Relaxed surfaces of Y3LuN4 (Cmmm)

Miller indices refer to the conventional cell with roughly a = 6.9 Å, b = 9.7 Å, c = 3.4 Å. A slab's termination, or an adsorbate's site, needn't be the most stable one. Unless it was free, the lattice is the bulk crystal's, which may come from another functional.

A (010) slab (3 Lu, 12 N and 9 Y atoms), relaxed in r2SCAN with the first 8 atoms held:
24
Lattice="3.4342 0 0 0 6.8691 0 0 0 27.4623" pbc="T T F"
N 0 0 12.548
Y 1.717 1.717 12.527
N 0 3.435 12.507
Y 1.717 5.152 12.527
Lu 0 0 14.956
N 1.717 1.689 14.956
Y 0 3.435 14.956
N 1.717 5.18 14.956
Y 1.717 1.726 7.727
Y 1.717 5.143 7.727
N 0 0 7.769
N 0 3.435 7.799
Y 0 0 10.098
N 1.717 1.748 10.078
Lu 0 3.435 10.096
N 1.717 5.121 10.078
N 0 0 17.389
Y 1.717 1.707 17.387
N 0 3.435 17.416
Y 1.717 5.162 17.387
N 1.717 1.745 19.726
Lu 0 3.435 19.708
N 1.717 5.124 19.726
Y 0 0 19.79

A (201) slab (5 Lu, 20 N and 15 Y atoms), relaxed in r2SCAN:
40
Lattice="6.8686 0 0 0.0002 6.8686 0 0 0 25.0537" pbc="T T F"
Y 1.723 1.723 7.72
Y 5.149 1.721 7.703
Y 1.721 5.149 7.703
N 3.448 3.448 7.803
N 6.854 3.448 7.752
Lu 5.146 5.146 7.798
N 3.448 6.853 7.752
N 6.854 6.854 7.775
Y 0.006 0.006 10.099
Y 3.43 0.005 10.098
N 1.733 1.733 10.096
N 5.137 1.732 10.078
Y 0.005 3.43 10.098
Lu 3.43 3.43 10.097
N 1.733 5.137 10.078
N 5.137 5.137 10.072
N 0.016 0.016 12.55
N 3.418 0.016 12.527
Lu 1.717 1.717 12.527
Y 5.152 1.717 12.527
N 0.017 3.418 12.527
N 3.419 3.418 12.504
Y 1.717 5.152 12.527
Y 5.152 5.152 12.527
Lu 0.005 0.005 14.957
Y 3.429 0.004 14.956
N 1.702 1.702 14.957
N 5.167 1.702 14.976
Y 0.004 3.429 14.956
Y 3.429 3.429 14.955
N 1.702 5.167 14.976
N 5.167 5.167 14.982
Y 1.712 1.712 17.334
N 3.449 3.449 17.279
N 6.855 3.45 17.301
Lu 5.157 5.157 17.256
N 3.45 6.855 17.301
N 6.856 6.856 17.251
Y 5.154 1.713 17.351
Y 1.714 5.154 17.351
